Relaxed point defects in LiBC (P63/mmc)

Each is one defect in a periodic cell, named by the atoms that it adds and removes. Nearby atoms may have rearranged, and its site needn't be the most stable one. Unless it was free, the lattice is the bulk crystal's, which may come from another functional.

One B vacancy (B31C32Li32, charge -1), loosely relaxed in r2SCAN+rVV10:
95
Lattice="8.2167 4.7439 0 1.3694 7.1159 -6.9718 1.3694 7.1159 6.9718" pbc="T T T"
Li 1.392 7.17 -6.867
C 1.369 5.536 -5.231
C 2.845 7.813 -5.241
C 5.49 7.918 -5.229
B 4.11 8.694 -5.234
B 6.862 8.712 -5.228
C 6.832 10.296 -5.23
B 8.235 11.083 -5.229
Li 1.39 7.167 -3.591
Li 2.621 9.419 -3.641
Li 2.742 4.743 -3.465
Li 4.101 7.117 -3.492
Li 6.849 7.115 -3.46
Li 5.462 9.479 -3.469
Li 8.227 9.489 -3.464
Li 4.094 11.847 -3.465
Li 6.843 11.855 -3.472
B 1.372 5.524 -1.759
C 2.746 6.308 -1.753
B 2.74 7.893 -1.767
B 4.103 10.259 -1.76
C 8.224 11.054 -1.76
B 8.22 12.637 -1.769
C 6.855 13.422 -1.76
C 9.594 13.424 -1.766
B 6.853 15.005 -1.758
B 9.59 15.006 -1.767
C 8.224 15.795 -1.752
C 1.375 3.937 -1.738
B 4.111 5.52 -1.742
B 6.851 5.521 -1.72
C 5.486 6.305 -1.728
B 5.483 7.89 -1.73
B 8.22 7.891 -1.72
C 4.116 8.678 -1.75
C 6.854 8.679 -1.736
B 6.849 10.263 -1.748
C 5.483 11.049 -1.748
C 2.745 11.053 -1.749
B 2.742 12.639 -1.729
B 5.48 12.635 -1.748
C 4.116 13.424 -1.737
Li 2.724 4.728 -0.025
Li 5.475 4.74 -0.018
Li 1.371 7.12 -0.029
Li 4.11 7.119 -0.03
Li 2.739 9.483 -0.032
Li 5.478 9.488 -0.032
Li 8.21 9.491 -0.015
Li 4.108 11.857 -0.026
Li 6.851 11.861 -0.018
Li 5.473 14.231 0
Li 8.216 14.229 -0.027
Li 9.596 16.606 -0.024
Li 1.26 2.303 0.148
Li 6.904 7.104 0.102
C 2.723 3.18 1.736
B 1.358 3.978 1.745
B 4.096 3.962 1.74
C 4.091 5.548 1.743
C 6.744 5.498 1.74
C 1.359 5.568 1.747
B 2.75 6.352 1.743
B 5.488 6.357 1.745
C 2.735 7.934 1.739
C 5.459 7.943 1.747
B 4.11 8.717 1.741
B 6.837 8.755 1.743
C 4.104 10.301 1.739
C 6.83 10.335 1.732
B 2.742 11.085 1.742
B 5.474 11.085 1.738
B 8.216 11.097 1.74
C 5.497 12.651 1.742
C 8.226 12.676 1.741
B 4.136 13.432 1.74
B 6.862 13.45 1.742
B 9.592 13.46 1.743
C 9.588 15.041 1.747
C 8.164 8.08 1.753
Li 6.902 7.109 3.384
Li 1.37 7.117 3.511
Li 4.111 7.12 3.514
Li 2.736 9.483 3.516
Li 5.475 9.484 3.516
Li 8.214 9.493 3.502
Li 6.851 11.862 3.5
B 2.739 7.893 5.25
C 4.116 8.677 5.232
B 4.103 10.258 5.242
B 6.849 10.263 5.23
C 5.483 11.049 5.229
C 8.224 11.053 5.241
C 9.594 13.424 5.25
Li 5.464 9.48 6.952

One interstitial C atom (B32C33Li32, charge +2), loosely relaxed in r2SCAN+rVV10:
97
Lattice="8.2167 4.7439 0 1.3694 7.1159 -6.9718 1.3694 7.1159 6.9718" pbc="T T T"
C 2.737 7.923 -5.302
B 4.115 8.707 -5.264
B 8.213 11.082 -5.261
C 1.365 5.553 -5.243
C 5.474 7.926 -5.215
B 6.851 8.716 -5.197
C 6.843 10.297 -5.233
Li 1.368 7.084 -3.677
Li 2.77 9.512 -3.677
Li 4.104 7.118 -3.526
Li 6.836 7.119 -3.47
Li 5.483 9.487 -3.502
Li 8.216 9.482 -3.486
Li 6.859 11.859 -3.537
C 9.581 13.431 -2.407
C 1.371 3.94 -1.743
B 1.36 5.523 -1.744
B 4.112 5.525 -1.745
C 2.738 6.306 -1.743
C 5.482 6.309 -1.744
B 2.798 7.858 -1.745
B 5.477 7.89 -1.743
B 8.213 7.898 -1.743
C 4.107 8.681 -1.745
C 6.845 8.679 -1.743
B 4.107 10.267 -1.744
B 6.839 10.263 -1.743
C 2.749 11.046 -1.747
C 5.478 11.048 -1.743
C 8.22 11.05 -1.742
B 2.738 12.637 -1.746
B 5.469 12.634 -1.745
B 8.155 12.607 -1.746
C 4.113 13.418 -1.745
C 6.848 13.43 -1.746
B 9.582 15.075 -1.743
C 8.211 15.792 -1.746
C 9.581 13.442 -1.076
Li 1.375 2.379 -0.024
Li 4.1 2.387 0.01
Li 2.749 4.745 -0.001
Li 5.475 4.743 -0.007
Li 4.102 7.118 0.037
Li 6.837 7.118 -0.017
Li 5.483 9.487 0.015
Li 8.216 9.481 -0.002
Li 4.124 11.871 0.022
Li 6.859 11.859 0.047
Li 5.468 14.243 0.022
Li 9.598 16.605 0.05
Li 1.365 7.083 0.188
Li 2.77 9.51 0.194
Li 8.201 14.256 0.212
C 2.74 3.182 1.717
B 1.371 3.973 1.706
B 4.111 3.967 1.731
C 4.104 5.552 1.74
C 6.842 5.552 1.675
B 5.475 6.333 1.711
B 8.22 6.337 1.657
C 5.475 7.924 1.728
C 8.215 7.928 1.678
B 6.851 8.716 1.71
C 6.843 10.298 1.746
C 5.475 12.668 1.742
B 4.114 13.452 1.71
C 1.365 5.552 1.754
B 2.743 6.337 1.773
C 2.737 7.924 1.814
B 4.116 8.706 1.777
C 4.109 10.297 1.767
B 2.741 11.089 1.778
B 5.48 11.083 1.753
B 8.214 11.082 1.773
C 8.211 12.667 1.81
B 6.845 13.45 1.773
B 9.589 13.453 1.829
C 9.586 15.044 1.808
Li 6.828 7.139 3.279
Li 8.229 9.488 3.433
Li 2.753 4.756 3.461
Li 4.097 7.126 3.461
Li 2.743 9.496 3.508
Li 5.469 9.503 3.473
Li 4.119 11.861 3.485
Li 6.845 11.859 3.491
Li 9.584 11.855 3.497
B 2.737 7.892 5.227
B 5.466 7.897 5.226
C 4.113 8.677 5.227
B 4.106 10.271 5.228
B 6.845 10.271 5.228
C 8.222 11.043 5.227
C 5.478 11.053 5.227
B 8.22 12.637 5.227
C 9.59 13.421 5.227
Li 1.368 7.111 6.958

One interstitial C atom (B32C33Li32, charge +4), loosely relaxed in r2SCAN+rVV10:
97
Lattice="8.2167 4.7439 0 1.3694 7.1159 -6.9718 1.3694 7.1159 6.9718" pbc="T T T"
C 9.57 11.896 -5.438
B 4.137 8.736 -5.254
C 1.355 5.646 -5.22
C 2.67 7.902 -5.168
C 5.449 7.917 -5.241
B 6.822 8.702 -5.226
C 6.796 10.284 -5.198
C 8.262 12.643 -5.216
B 2.848 6.287 -5.119
B 8.09 11.022 -5.128
Li 2.774 4.684 -3.384
Li 4.169 7.103 -3.377
Li 8.183 9.429 -3.374
Li 2.769 9.529 -3.381
Li 5.456 9.476 -3.448
Li 6.781 11.847 -3.37
Li 8.178 14.275 -3.381
Li 1.38 7.1 -3.202
C 5.483 6.312 -1.753
C 2.75 11.041 -1.757
B 2.745 12.614 -1.785
C 4.12 13.42 -1.765
C 1.379 3.93 -1.741
B 1.376 5.51 -1.733
B 4.114 5.52 -1.746
C 2.752 6.303 -1.741
B 2.752 7.896 -1.732
B 5.485 7.898 -1.742
B 8.227 7.89 -1.74
C 4.123 8.68 -1.748
C 6.859 8.676 -1.731
B 4.121 10.265 -1.745
B 6.852 10.263 -1.731
C 8.221 11.046 -1.75
C 5.487 11.051 -1.739
B 5.481 12.638 -1.743
B 8.217 12.643 -1.732
C 6.854 13.424 -1.738
C 9.599 13.422 -1.731
B 6.852 15.009 -1.741
B 9.592 15.007 -1.747
C 8.225 15.794 -1.749
Li 1.38 2.405 -0.081
Li 5.43 4.725 -0.097
Li 6.831 7.144 -0.083
Li 4.14 11.818 -0.091
Li 5.523 14.208 -0.085
Li 9.556 16.561 -0.102
Li 2.733 4.754 -0.026
Li 1.386 7.127 -0.007
Li 4.1 7.128 -0.027
Li 2.74 9.475 -0.029
Li 5.473 9.486 -0.017
Li 8.22 9.505 -0.02
Li 6.867 11.849 -0.019
Li 8.223 14.215 -0.028
C 2.71 3.183 1.726
B 1.372 3.992 1.742
B 4.08 3.966 1.744
C 1.369 5.56 1.73
C 4.112 5.551 1.736
B 2.746 6.354 1.732
B 5.436 6.361 1.712
C 2.738 7.936 1.731
C 5.475 7.925 1.732
B 4.097 8.714 1.735
B 6.826 8.728 1.742
C 4.098 10.323 1.731
C 6.834 10.304 1.737
B 2.728 11.044 1.712
B 5.481 11.075 1.742
B 8.216 11.089 1.737
C 8.216 12.679 1.738
B 6.865 13.456 1.745
B 9.594 13.464 1.735
C 9.572 15.067 1.736
C 8.207 7.967 1.768
C 5.503 12.661 1.766
B 8.217 6.481 1.856
Li 2.737 4.758 3.503
Li 1.385 7.125 3.472
Li 4.109 7.122 3.492
Li 2.743 9.486 3.494
Li 5.466 9.482 3.5
Li 8.216 9.5 3.496
Li 6.865 11.845 3.496
Li 8.228 14.214 3.508
B 2.758 7.9 5.202
C 4.125 8.679 5.229
B 4.115 10.262 5.23
B 6.852 10.264 5.21
C 5.485 11.048 5.227
C 8.222 11.044 5.197
B 8.208 12.644 5.193
C 9.597 13.421 5.209
Li 1.362 7.074 6.527
Li 5.46 9.478 6.922

C in place of one Li atom (B32C33Li31, charge +1), loosely relaxed in r2SCAN+rVV10:
96
Lattice="8.2167 4.7439 0 1.3694 7.1159 -6.9718 1.3694 7.1159 6.9718" pbc="T T T"
B 2.812 6.464 -5.29
C 5.474 7.954 -5.254
C 6.852 10.322 -5.271
B 8.143 11.194 -5.266
B 6.85 8.73 -5.249
B 4.125 8.758 -5.199
C 2.747 7.992 -5.101
C 1.339 5.445 -5.043
Li 6.844 7.108 -3.471
Li 2.756 9.531 -3.459
Li 5.473 9.507 -3.464
Li 6.856 11.878 -3.459
Li 2.772 4.719 -3.413
Li 4.094 7.132 -3.45
Li 8.181 9.469 -3.408
Li 9.593 11.902 -3.377
C 1.37 3.934 -1.751
B 4.112 5.524 -1.757
C 2.745 6.311 -1.75
B 8.213 7.884 -1.76
C 6.85 8.681 -1.753
B 4.11 10.266 -1.75
C 5.483 11.051 -1.762
C 8.222 11.055 -1.756
B 5.477 12.644 -1.793
C 6.855 13.429 -1.755
B 9.586 15.012 -1.754
B 1.37 5.523 -1.748
C 5.49 6.304 -1.747
B 2.743 7.898 -1.736
B 5.482 7.892 -1.741
C 4.116 8.681 -1.738
B 6.845 10.269 -1.749
C 2.741 11.057 -1.748
B 8.216 12.644 -1.746
C 9.594 13.425 -1.74
Li 9.545 16.621 -0.15
Li 5.518 4.754 -0.091
Li 4.143 11.863 -0.145
Li 5.43 14.235 -0.098
Li 1.338 2.328 -0.024
Li 2.736 4.749 -0.025
Li 1.371 7.116 -0.016
Li 4.12 7.115 -0.013
Li 6.887 7.053 -0.023
Li 2.74 9.481 -0.028
Li 5.484 9.474 -0.019
Li 8.214 9.483 -0.024
Li 6.849 11.867 -0.046
Li 8.201 14.223 -0.029
C 2.756 13.285 0.8
C 2.743 3.216 1.735
B 1.372 3.991 1.726
B 4.114 4.001 1.721
C 1.356 5.573 1.708
C 4.103 5.576 1.717
B 2.73 6.354 1.72
C 2.723 7.936 1.724
C 8.208 7.949 1.747
B 4.097 8.708 1.737
B 6.837 8.732 1.73
C 4.103 10.295 1.741
C 6.824 10.32 1.693
B 5.466 11.103 1.704
B 8.205 11.099 1.707
C 5.459 12.698 1.691
C 8.196 12.683 1.722
B 6.845 13.483 1.729
B 9.575 13.452 1.734
C 6.833 5.614 1.823
B 5.461 6.37 1.76
B 8.221 6.385 1.791
C 5.466 7.949 1.755
B 2.733 10.966 1.822
C 9.567 15.038 1.771
Li 2.742 4.757 3.465
Li 4.104 7.124 3.485
Li 6.825 7.163 3.508
Li 2.725 9.438 3.538
Li 5.466 9.492 3.468
Li 8.219 9.499 3.463
Li 6.854 11.866 3.471
Li 9.584 11.856 3.471
C 2.755 6.304 5.121
C 8.208 11.047 5.115
B 1.369 5.541 5.188
B 2.723 7.88 5.2
B 5.474 7.897 5.22
C 4.104 8.677 5.23
C 6.848 8.68 5.208
B 4.103 10.264 5.224
B 6.847 10.271 5.167
C 5.477 11.054 5.195
B 8.231 12.628 5.189
C 9.591 13.422 5.173
Li 5.458 9.502 6.94

C in place of one Li atom (B32C33Li31, charge -3), loosely relaxed in r2SCAN+rVV10:
96
Lattice="8.2167 4.7439 0 1.3694 7.1159 -6.9718 1.3694 7.1159 6.9718" pbc="T T T"
Li 5.417 9.453 -6.965
C 2.664 7.876 -6.005
B 2.69 6.409 -5.256
B 3.99 8.636 -5.263
B 9.621 13.378 -5.253
C 1.325 5.536 -5.195
C 6.809 10.276 -5.248
B 8.182 11.06 -5.227
C 8.177 12.632 -5.194
C 2.709 7.905 -4.515
Li 2.721 4.8 -3.545
Li 5.413 9.45 -3.541
Li 8.189 9.482 -3.534
Li 6.822 11.845 -3.53
Li 8.248 14.19 -3.54
Li 4.139 7.084 -3.427
Li 2.73 9.526 -3.4
Li 9.508 11.823 -3.42
C 1.363 3.926 -1.788
B 8.2 7.885 -1.815
C 6.834 8.676 -1.759
B 6.838 10.26 -1.757
C 5.474 11.041 -1.757
B 5.461 12.63 -1.806
C 6.839 13.418 -1.776
B 1.36 5.509 -1.738
B 4.102 5.51 -1.729
C 2.734 6.294 -1.686
C 5.479 6.293 -1.734
B 2.728 7.886 -1.692
B 5.471 7.886 -1.723
C 4.104 8.675 -1.683
B 4.104 10.264 -1.718
C 8.213 11.049 -1.738
C 2.733 11.052 -1.725
B 8.204 12.638 -1.73
C 9.578 13.423 -1.674
B 9.572 15.011 -1.722
Li 1.344 2.378 -0.143
Li 5.463 14.202 -0.124
Li 2.734 4.722 -0.005
Li 5.542 4.725 0.002
Li 6.948 6.987 0.007
Li 4.123 7.095 0.015
Li 2.73 9.517 0.024
Li 5.461 9.48 -0.001
Li 8.193 9.465 -0.016
Li 6.811 11.859 0.004
Li 9.563 11.854 0.005
Li 4.045 12.006 0.022
Li 8.193 14.244 0.005
Li 9.598 16.666 0.012
C 2.694 3.156 1.709
B 4.057 3.935 1.716
B 1.345 3.953 1.711
C 1.343 5.535 1.714
C 4.076 5.528 1.72
B 2.719 6.323 1.717
B 5.476 6.308 1.738
C 2.72 7.909 1.718
C 5.457 7.911 1.724
C 8.205 7.911 1.712
B 4.1 8.707 1.72
B 6.845 8.681 1.715
C 4.089 10.285 1.724
C 6.833 10.283 1.71
B 2.713 11.093 1.742
B 5.46 11.09 1.717
B 8.199 11.072 1.712
C 5.465 12.656 1.719
C 8.197 12.651 1.716
B 6.825 13.436 1.715
B 9.572 13.441 1.719
C 6.819 15.007 1.718
C 9.552 15.023 1.724
B 8.168 15.798 1.719
Li 2.721 4.73 3.444
Li 4.097 7.102 3.439
Li 2.724 9.495 3.434
Li 5.459 9.478 3.443
Li 6.827 11.851 3.438
Li 9.562 11.854 3.445
Li 8.2 14.233 3.441
Li 8.196 9.48 3.451
C 2.738 6.294 5.1
B 2.714 7.879 5.14
C 4.098 8.675 5.141
C 9.581 13.428 5.085
B 1.36 5.53 5.184
B 5.465 7.891 5.177
C 6.837 8.675 5.196
B 4.104 10.261 5.172
B 6.846 10.262 5.188
C 5.477 11.041 5.194
C 8.212 11.047 5.156
B 8.226 12.627 5.178

Li in place of one C atom (B32C31Li33, charge +3), loosely relaxed in r2SCAN+rVV10:
96
Lattice="8.2167 4.7439 0 1.3694 7.1159 -6.9718 1.3694 7.1159 6.9718" pbc="T T T"
B 2.718 6.334 -5.253
C 5.46 7.927 -5.263
B 4.095 8.722 -5.256
C 1.343 5.555 -5.237
C 2.718 7.928 -5.225
B 6.828 8.713 -5.246
C 6.821 10.298 -5.236
B 8.191 11.081 -5.242
Li 4.146 7.104 -3.789
Li 9.516 11.793 -3.683
Li 2.78 9.581 -3.632
Li 5.499 9.507 -3.55
Li 8.198 9.481 -3.518
Li 6.816 11.877 -3.538
B 2.72 3.171 -1.744
C 1.37 3.975 -1.743
B 1.36 5.543 -1.745
B 4.148 5.47 -1.744
C 2.772 6.259 -1.745
C 5.489 6.315 -1.743
C 8.209 6.325 -1.744
B 3.605 7.424 -1.747
B 5.55 7.906 -1.744
B 8.225 7.916 -1.744
Li 1.92 8.229 -1.733
C 4.176 8.725 -1.744
C 6.883 8.718 -1.744
B 4.106 10.298 -1.745
B 6.835 10.299 -1.745
C 2.71 11.012 -1.744
C 5.467 11.07 -1.744
C 8.243 11.126 -1.744
B 5.424 12.65 -1.745
B 8.043 12.666 -1.746
C 4.08 13.42 -1.745
C 6.79 13.463 -1.746
B 9.504 15.106 -1.746
Li 1.351 2.372 0.004
Li 4.086 2.395 0.01
Li 2.736 4.726 0.039
Li 5.483 4.741 0.031
Li 8.198 4.747 -0.004
Li 6.859 7.102 0.034
Li 8.198 9.479 0.03
Li 4.096 11.892 0.025
Li 6.816 11.877 0.048
Li 5.439 14.245 0
Li 8.16 14.268 0.008
Li 9.56 16.622 0.027
Li 5.5 9.508 0.061
Li 2.782 9.585 0.146
Li 9.513 11.788 0.197
Li 4.146 7.103 0.296
C 2.718 3.187 1.734
B 1.349 3.973 1.735
B 4.093 3.969 1.74
C 1.344 5.555 1.75
C 2.718 7.928 1.733
C 8.198 7.931 1.749
C 6.821 10.298 1.748
B 2.719 11.089 1.75
B 5.462 11.086 1.743
C 5.458 12.669 1.716
C 8.197 12.666 1.73
B 6.84 13.45 1.706
B 9.569 13.459 1.723
C 9.567 15.047 1.735
C 4.089 5.553 1.767
C 6.827 5.55 1.753
B 2.719 6.334 1.763
B 5.471 6.334 1.776
B 8.2 6.342 1.759
C 5.461 7.928 1.774
B 4.095 8.722 1.766
B 6.829 8.714 1.757
C 4.088 10.302 1.75
B 8.19 11.081 1.754
Li 4.106 11.844 3.444
Li 2.726 4.775 3.457
Li 4.069 7.129 3.483
Li 6.791 7.152 3.475
Li 2.72 9.488 3.48
Li 5.455 9.511 3.474
Li 8.189 9.506 3.457
Li 6.853 11.858 3.453
Li 9.567 11.863 3.488
Li 8.228 14.218 3.45
B 1.329 5.522 5.227
B 2.706 7.905 5.227
B 5.418 7.936 5.226
C 4.08 8.704 5.227
C 6.811 8.694 5.227
B 6.833 10.28 5.228
C 5.48 11.039 5.228
C 8.203 11.056 5.227
B 8.222 12.643 5.228

Li in place of one C atom (B32C31Li33, charge +5), loosely relaxed in r2SCAN+rVV10:
96
Lattice="8.2167 4.7439 0 1.3694 7.1159 -6.9718 1.3694 7.1159 6.9718" pbc="T T T"
Li 9.582 11.888 -6.934
C 1.358 5.556 -5.211
B 2.736 6.333 -5.222
C 2.734 7.923 -5.196
C 5.47 7.926 -5.247
B 4.104 8.712 -5.243
B 6.838 8.714 -5.236
C 6.833 10.298 -5.226
B 8.208 11.087 -5.208
C 8.208 12.67 -5.177
B 9.584 13.455 -5.171
Li 4.179 7.09 -3.671
Li 2.852 9.571 -3.657
Li 6.781 11.845 -3.681
Li 1.374 6.993 -3.639
Li 5.505 9.484 -3.568
Li 8.202 9.452 -3.531
C 1.379 3.921 -1.745
B 1.378 5.461 -1.744
B 4.175 5.493 -1.744
C 2.724 6.266 -1.744
C 5.503 6.294 -1.744
B 3.22 7.607 -1.742
B 5.533 7.852 -1.744
B 8.226 7.875 -1.744
C 4.133 8.706 -1.744
C 6.865 8.673 -1.743
B 6.811 10.233 -1.744
B 4.145 10.272 -1.744
C 2.788 11.025 -1.745
C 5.479 11.036 -1.744
C 8.264 11.009 -1.745
B 7.743 12.347 -1.744
B 5.437 12.6 -1.745
C 4.12 13.417 -1.745
Li 9.567 13.424 -1.749
C 6.843 13.456 -1.744
B 9.589 15.543 -1.745
C 8.181 15.776 -1.744
Li 1.357 2.362 0.025
Li 4.083 2.401 0.043
Li 2.751 4.709 0.045
Li 5.494 4.754 0.047
Li 6.87 7.095 0.038
Li 8.202 9.452 0.042
Li 5.432 14.245 0.045
Li 1.373 6.993 0.149
Li 5.506 9.485 0.08
Li 4.111 11.893 0.074
Li 8.103 14.318 0.146
Li 4.18 7.088 0.184
Li 2.851 9.57 0.167
Li 6.782 11.845 0.192
Li 9.582 16.697 0.178
C 2.73 3.18 1.726
B 1.365 3.968 1.728
B 4.099 3.964 1.727
C 1.36 5.554 1.722
C 4.097 5.55 1.745
B 2.734 6.335 1.734
C 2.734 7.925 1.708
B 6.837 8.716 1.747
C 6.834 10.3 1.737
B 8.21 11.087 1.719
C 5.468 12.665 1.738
C 8.206 12.669 1.689
B 6.842 13.452 1.721
B 9.583 13.455 1.683
C 9.579 15.046 1.713
B 5.473 6.334 1.763
C 5.471 7.925 1.758
C 8.208 7.931 1.771
B 4.106 8.712 1.754
C 4.098 10.296 1.757
B 2.734 11.086 1.756
B 5.468 11.079 1.756
Li 6.732 7.202 3.337
Li 8.212 9.582 3.305
Li 2.743 4.777 3.409
Li 4.062 7.129 3.439
Li 5.452 9.517 3.44
Li 4.121 11.826 3.439
Li 6.864 11.87 3.437
Li 9.582 11.889 3.445
Li 8.238 14.21 3.446
Li 2.726 9.48 3.458
B 1.369 5.565 5.227
B 2.739 7.893 5.227
B 5.439 7.909 5.228
C 4.115 8.677 5.227
B 4.107 10.256 5.227
B 6.866 10.322 5.227
C 5.479 11.036 5.227
C 8.232 11.061 5.227
B 8.239 12.639 5.227
C 9.602 13.414 5.228

Li in place of one C atom (B32C31Li33, charge +2, atomic moments summing to 0.5 μB), loosely relaxed in r2SCAN+rVV10:
96
Lattice="8.2167 4.7439 0 1.3694 7.1159 -6.9718 1.3694 7.1159 6.9718" pbc="T T T"
B 2.721 6.338 -5.255
C 5.461 7.931 -5.259
B 4.097 8.723 -5.259
C 1.345 5.557 -5.245
C 2.718 7.929 -5.233
B 6.833 8.715 -5.242
C 6.822 10.301 -5.238
B 8.193 11.082 -5.245
Li 4.137 7.118 -3.776
Li 9.525 11.794 -3.653
Li 2.777 9.573 -3.62
Li 5.507 9.518 -3.531
Li 8.205 9.487 -3.504
Li 6.826 11.881 -3.524
B 2.716 3.164 -1.744
C 1.367 3.962 -1.744
B 1.359 5.538 -1.744
B 4.142 5.475 -1.744
C 2.758 6.253 -1.745
C 5.488 6.314 -1.744
C 8.205 6.322 -1.744
B 3.557 7.441 -1.746
B 5.549 7.907 -1.744
B 8.222 7.91 -1.744
Li 1.913 8.268 -1.741
C 4.178 8.722 -1.744
C 6.882 8.719 -1.744
B 4.106 10.292 -1.745
B 6.842 10.308 -1.744
C 2.71 11.004 -1.743
C 5.472 11.069 -1.744
C 8.249 11.126 -1.744
B 5.433 12.651 -1.745
B 8.069 12.68 -1.745
C 4.081 13.414 -1.745
C 6.796 13.464 -1.745
B 9.498 15.081 -1.744
Li 1.35 2.368 -0.009
Li 4.087 2.389 0.009
Li 2.718 4.724 0.03
Li 5.479 4.743 0.029
Li 8.202 4.743 -0.009
Li 6.858 7.109 0.027
Li 5.507 9.518 0.043
Li 8.205 9.486 0.015
Li 4.097 11.878 0.021
Li 6.825 11.881 0.035
Li 5.444 14.249 -0.007
Li 8.168 14.259 0.004
Li 9.562 16.609 0.027
Li 2.777 9.575 0.133
Li 9.524 11.792 0.166
Li 4.137 7.117 0.284
C 2.717 3.189 1.725
B 1.35 3.974 1.732
B 4.092 3.97 1.739
C 6.827 5.553 1.741
C 2.718 7.93 1.743
C 8.195 7.931 1.741
C 6.823 10.302 1.75
B 5.461 11.086 1.745
C 5.459 12.671 1.718
C 8.196 12.669 1.742
B 6.84 13.454 1.711
B 9.568 13.459 1.73
C 9.565 15.047 1.742
C 1.346 5.556 1.756
C 4.089 5.555 1.765
B 2.721 6.338 1.766
B 5.471 6.338 1.772
B 8.199 6.343 1.753
C 5.461 7.93 1.77
B 4.098 8.722 1.77
B 6.833 8.716 1.753
C 4.086 10.305 1.758
B 2.72 11.091 1.752
B 8.194 11.082 1.756
Li 2.728 4.761 3.462
Li 4.075 7.133 3.491
Li 6.799 7.144 3.48
Li 2.72 9.484 3.492
Li 5.456 9.506 3.475
Li 8.191 9.493 3.456
Li 4.088 11.841 3.454
Li 6.848 11.86 3.455
Li 9.571 11.859 3.492
Li 8.228 14.226 3.456
B 1.328 5.515 5.227
B 2.705 7.899 5.228
B 5.42 7.933 5.227
C 4.074 8.696 5.227
C 6.809 8.69 5.227
B 6.827 10.276 5.228
C 5.474 11.041 5.228
C 8.199 11.049 5.227
B 8.218 12.639 5.228

Li in place of one C atom (B32C31Li33, charge +4, atomic moments summing to 0.6 μB), loosely relaxed in r2SCAN+rVV10:
96
Lattice="8.2167 4.7439 0 1.3694 7.1159 -6.9718 1.3694 7.1159 6.9718" pbc="T T T"
Li 5.458 9.509 -6.927
Li 9.586 11.883 -6.932
C 1.357 5.554 -5.195
B 2.73 6.334 -5.21
C 2.73 7.921 -5.21
C 5.464 7.921 -5.22
B 4.1 8.705 -5.231
B 6.833 8.712 -5.213
C 6.832 10.296 -5.212
B 8.209 11.089 -5.194
C 8.202 12.668 -5.197
B 9.581 13.449 -5.192
Li 4.14 7.088 -3.559
Li 2.835 9.532 -3.623
Li 6.797 11.84 -3.624
Li 1.378 7.045 -3.542
Li 8.213 9.45 -3.509
Li 5.499 9.468 -3.539
C 1.4 3.892 -1.745
B 1.401 5.438 -1.744
B 4.153 5.486 -1.745
C 2.752 6.258 -1.744
C 5.5 6.28 -1.743
B 2.945 7.733 -1.741
B 5.506 7.842 -1.744
B 8.237 7.859 -1.745
C 6.864 8.64 -1.743
C 4.118 8.666 -1.743
B 4.159 10.243 -1.744
B 6.83 10.196 -1.744
C 2.83 11.047 -1.746
C 5.502 11.014 -1.743
C 8.255 10.951 -1.744
B 7.907 12.355 -1.743
B 5.474 12.582 -1.745
C 4.161 13.412 -1.744
C 6.904 13.418 -1.742
Li 9.319 13.875 -1.743
B 6.85 14.998 -1.744
C 8.207 15.793 -1.745
B 9.63 15.753 -1.747
Li 1.365 2.356 0.019
Li 2.754 4.713 0.024
Li 5.488 4.75 0.034
Li 1.378 7.042 0.047
Li 6.858 7.093 0.014
Li 8.214 9.45 0.019
Li 4.141 7.088 0.075
Li 2.838 9.526 0.133
Li 5.5 9.469 0.051
Li 6.796 11.84 0.139
Li 4.122 11.882 0.067
Li 5.44 14.235 0.052
Li 8.089 14.284 0.213
Li 9.579 16.695 0.24
C 2.728 3.174 1.734
B 1.366 3.964 1.721
B 4.098 3.961 1.733
C 4.093 5.546 1.735
C 1.358 5.554 1.706
B 2.731 6.334 1.72
B 5.462 6.33 1.735
C 2.73 7.921 1.722
C 5.465 7.921 1.733
B 4.101 8.705 1.742
B 6.833 8.712 1.723
C 4.097 10.29 1.749
C 6.832 10.297 1.723
B 8.209 11.09 1.703
C 5.462 12.662 1.749
C 8.202 12.668 1.711
B 6.831 13.446 1.75
B 9.581 13.449 1.702
C 9.576 15.041 1.726
C 8.207 7.925 1.758
B 2.735 11.08 1.761
B 5.467 11.077 1.75
Li 8.21 9.581 3.24
Li 6.721 7.173 3.272
Li 2.754 4.765 3.414
Li 4.07 7.118 3.434
Li 5.458 9.51 3.439
Li 6.858 11.866 3.448
Li 9.585 11.884 3.443
Li 2.735 9.472 3.465
Li 4.123 11.83 3.46
Li 8.226 14.209 3.47
B 1.404 5.559 5.226
B 2.761 7.879 5.227
C 4.146 8.65 5.228
B 4.133 10.232 5.227
B 6.863 10.308 5.226
C 5.495 11.031 5.227
C 8.246 11.05 5.226
B 8.246 12.628 5.227
C 9.615 13.399 5.228
